Relaxed surfaces of Y3Ni3Ga8 (Immm)

Miller indices refer to the conventional cell with roughly a = 4.1 Å, b = 9.6 Å, c = 11.8 Å. A slab's termination, or an adsorbate's site, needn't be the most stable one. Unless it was free, the lattice is the bulk crystal's, which may come from another functional.

A (001) slab (16 Ga, 6 Ni and 6 Y atoms), relaxed in PBEsol:
28
Lattice="4.1024 0 0 0 9.5473 0 0 0 25.493" pbc="T T F"
Y 0 0 7.759
Ga 0 3.516 7.989
Ga 0 6.031 7.989
Ga 2.051 2.046 8.279
Ga 2.051 7.501 8.279
Ni 2.051 0 9.683
Ni 0 1.972 9.834
Y 2.051 4.774 9.791
Ni 0 7.575 9.834
Ga 2.051 2.007 11.171
Ga 2.051 7.541 11.171
Ga 0 3.494 11.731
Ga 0 6.054 11.731
Y 0 0 11.922
Y 2.051 4.774 13.571
Ga 2.051 1.28 13.762
Ga 2.051 8.267 13.762
Ga 0 2.767 14.322
Ga 0 6.78 14.322
Y 0 0 15.702
Ni 2.051 2.801 15.66
Ni 2.051 6.746 15.66
Ni 0 4.774 15.81
Ga 0 2.727 17.214
Ga 0 6.82 17.214
Ga 2.051 1.257 17.504
Ga 2.051 8.29 17.504
Y 2.051 4.774 17.734

A (100) slab (40 Ga, 15 Ni and 15 Y atoms), relaxed in PBEsol:
70
Lattice="9.5473 0 0 0 11.8436 0 0 0 23.5048" pbc="T T F"
Ga 3.318 3.938 7.432
Ga 6.229 3.938 7.432
Ga 3.318 7.906 7.432
Ga 6.229 7.906 7.432
Ga 2.736 1.317 7.496
Ga 6.811 1.317 7.496
Ga 2.736 10.527 7.496
Ga 6.811 10.527 7.496
Y 0 0 7.692
Y 0 3.893 7.662
Y 0 7.951 7.662
Ni 2.059 5.922 7.863
Ni 7.488 5.922 7.863
Ni 4.774 0 8.044
Y 4.774 5.922 9.438
Ga 1.303 1.902 9.627
Ga 8.245 1.902 9.627
Ga 1.303 9.942 9.627
Ga 8.245 9.942 9.627
Y 4.774 2.188 9.65
Ga 2.025 4.463 9.74
Ga 7.522 4.463 9.74
Ni 0 5.922 9.675
Ga 2.025 7.38 9.74
Ga 7.522 7.38 9.74
Y 4.774 9.656 9.65
Ni 2.828 0 9.779
Ni 6.72 0 9.779
Y 0 0 11.752
Ni 4.774 0 11.752
Ga 2.762 1.473 11.752
Ga 6.785 1.473 11.752
Y 0 3.716 11.752
Ga 3.515 4.075 11.752
Ga 6.032 4.075 11.752
Ni 1.889 5.922 11.752
Ni 7.659 5.922 11.752
Ga 3.515 7.768 11.752
Ga 6.032 7.768 11.752
Y 0 8.128 11.752
Ga 2.762 10.371 11.752
Ga 6.785 10.371 11.752
Ni 2.828 0 13.726
Ni 6.72 0 13.726
Ga 2.025 4.463 13.765
Ga 7.522 4.463 13.765
Ni 0 5.922 13.83
Ga 2.025 7.38 13.765
Ga 7.522 7.38 13.765
Ga 1.303 1.902 13.878
Ga 8.245 1.902 13.878
Y 4.774 2.188 13.854
Y 4.774 9.656 13.854
Ga 1.303 9.942 13.878
Ga 8.245 9.942 13.878
Y 4.774 5.922 14.067
Ni 4.774 0 15.46
Ni 2.059 5.922 15.642
Ni 7.488 5.922 15.642
Y 0 0 15.813
Y 0 3.893 15.843
Y 0 7.951 15.843
Ga 2.736 1.317 16.009
Ga 6.811 1.317 16.009
Ga 2.736 10.527 16.009
Ga 6.811 10.527 16.009
Ga 3.318 3.938 16.073
Ga 6.229 3.938 16.073
Ga 3.318 7.906 16.073
Ga 6.229 7.906 16.073

A (011) slab (16 Ga, 6 Ni and 6 Y atoms), relaxed in PBEsol with the first 9 atoms held:
28
Lattice="4.1024 0 0 2.0512 7.6063 0 0 0 29.1206" pbc="T T F"
Ga 4.102 6.063 12.583
Ga 2.051 0.935 13.628
Y 4.102 3.229 13.833
Ga 2.051 5.523 14.038
Ga 4.102 0.395 15.083
Ni 2.051 1.475 16.009
Ga 2.051 3.916 16.031
Y 4.102 6.177 16.209
Ga 4.102 2.609 16.867
Ga 4.102 6.462 7.781
Ga 4.102 2.157 8.415
Y 2.051 4.391 8.71
Ni 2.051 7.273 8.768
Ga 2.051 0.974 9.366
Ni 4.102 6.149 10.164
Ga 4.102 3.841 10.803
Y 4.102 0.281 11.453
Ga 2.051 2.522 11.591
Ni 2.051 4.965 11.652
Ni 4.102 0.262 17.547
Ga 2.051 5.526 18.258
Y 2.051 1.955 18.909
Ga 4.102 4.213 19.109
Ni 4.102 6.682 19.051
Ga 4.102 0.139 20.071
Ga 4.102 2.611 21.198
Y 2.051 4.894 21.313
Ga 4.102 6.989 21.508

A (123) slab (40 Ga, 15 Ni and 15 Y atoms), relaxed in PBEsol:
70
Lattice="7.878 0 0 -3.6489 12.0481 0 0 0 26.4591" pbc="T T F"
Ga 0.381 8.145 7.671
Ga 0.547 10.646 7.796
Ga 4.253 11.956 7.889
Ga 2.908 4.226 8.165
Ni 5.695 0.459 8.299
Y -0.753 5.339 8.277
Y 3.153 9.283 8.339
Ga -0.654 2.33 8.382
Y 2.939 1.249 8.465
Ni 5.093 3.387 8.555
Ga -2.035 7.916 8.731
Ni 4.432 5.979 8.75
Ga -1.841 10.475 8.845
Ga 2.027 6.515 8.851
Ga 1.221 3.18 10.016
Ga 1.524 11.163 10.15
Ga 5.21 1.704 10.323
Ni -1.073 3.668 10.61
Ga 3.798 7.352 10.625
Y 0.337 8.468 10.714
Y 0.072 0.396 10.822
Ni -1.746 6.458 10.794
Y 3.985 4.377 10.931
Ga 0.531 5.509 10.935
Ni -2.45 9.207 10.941
Ga -0.885 11.096 11.276
Ga 2.773 1.634 11.439
Ga 3.088 9.666 11.443
Ga 6.262 2.308 12.548
Ga 2.304 6.325 12.584
Ga 6.275 4.89 12.722
Ni -0.051 6.786 13.04
Ga -2.985 10.475 13.051
Y 1.413 11.605 13.141
Y 1.112 3.538 13.23
Ni -0.713 9.562 13.23
Y 5.039 7.52 13.318
Ni 2.274 0.29 13.419
Ga 1.559 8.65 13.408
Ga 3.826 2.186 13.737
Ga -0.081 0.751 13.875
Ga 3.839 4.769 13.911
Ga -0.55 5.442 15.021
Ga 3.364 9.459 15.016
Ga -0.541 8.028 15.183
Ga 1.693 1.568 15.524
Y 6.116 2.7 15.528
Ni 1.024 9.918 15.518
Y 2.151 6.68 15.637
Ni 3.969 0.619 15.665
Y -1.763 10.657 15.745
Ni 3.296 3.409 15.849
Ga 2.654 11.773 15.834
Ga 4.892 5.372 16.136
Ga 4.928 7.961 16.309
Ga 1.002 3.897 16.443
Ga 0.196 0.562 17.608
Ga 0.416 8.65 17.615
Ni 5.67 1.097 17.709
Ga 0.609 11.209 17.728
Ni 5.008 3.689 17.904
Y -0.716 5.827 17.994
Ga 2.877 4.746 18.078
Y 3.3 9.842 18.12
Y 2.976 1.737 18.182
Ni 4.406 6.618 18.16
Ga -0.685 2.85 18.295
Ga 2.199 7.169 18.57
Ga -1.973 8.478 18.663
Ga -1.807 10.98 18.788
